Crystal record: Tl2SeCl4Br2 (I4/mmm)

This crystal was modelled from Rb2SeCl4Br2 (I4/m; itself a constructed crystal) by replacing Rb by Tl.

The geometry is from PBEsol (GPAW, 550 eV cutoff) under symmetry constraints. Values from the hybrid HSE06 (VASP), the machine-learned potential SevenNet-0 and r2SCAN (VASP) follow a separate relaxation.

Computing times, on virtual CPUs of a shared Intel Xeon server
Method | k-points | One run
PBEsol (GPAW) | 5×5×5 | 2.2 min on 2 CPUs
r2SCAN (VASP) | 5×5×5 | not given
TM (VASP) | 5×5×5 | not given
DD-r2SCANH (VASP) | 3×3×3 | not given
HSE06 (VASP) | 3×3×3 | not given
SevenNet-0 | n/a | under 1 s on 1 CPU
One run is the wall time to compute the 9-atom cell from scratch, at fixed geometry with those k-points, plus any analysis of its bands, orbitals and charges, which differs between methods. One run of DD-r2SCANH (VASP) leaves out the run for its permittivity. Semilocal runs correct the energies, forces and stresses of HSE06 (VASP) for a coarse k-mesh, and a single run's time leaves them out.

Spin-orbit coupling is left out of the properties listed below, though the crystal holds Tl. The formation energy's elemental references include the Br2 molecule. The HSE06 k-mesh is coarse, which can put its gap about 0.05 eV off.

Property | PBEsol | HSE06 | SevenNet-0 | r2SCAN
Band gap (eV) | 1.89 | 2.89 | n/a | 2.22
Formation energy (eV/atom) | −0.689 | −0.622 | −0.721 | −0.766
Volume per atom (Å³) | 26.97 | 29.89 | 30.58 | 28.54
Harmonic-mean electron mass (m_e) | n/a | 0.531 | n/a | 0.497
Harmonic-mean hole mass (m_e) | n/a | 2.04 | n/a | 3.94
Highest TO phonon at Γ (cm⁻¹) | 277 | n/a | 270 | 275

In PBEsol the gap is indirect; the valence edge is mainly Br p and Cl p.

At 0 K, PBEsol finds it unstable, with imaginary vibration at the zone centre (down to 33i cm⁻¹).

{"space_group": "I4/mmm (No. 139)", "abc_angstrom": [6.945, 6.945, 10.067], "angles": [90, 90, 90], "sites": [["Cl", "8h", 0.2441, 0.2441, 0], ["Se", "2a", 0, 0, 0], ["Br", "4e", 0, 0, 0.2545], ["Tl", "4d", 0, 0.5, 0.25]]}

Se has 2 Br at 2.56 and 4 Cl at 2.40 Å.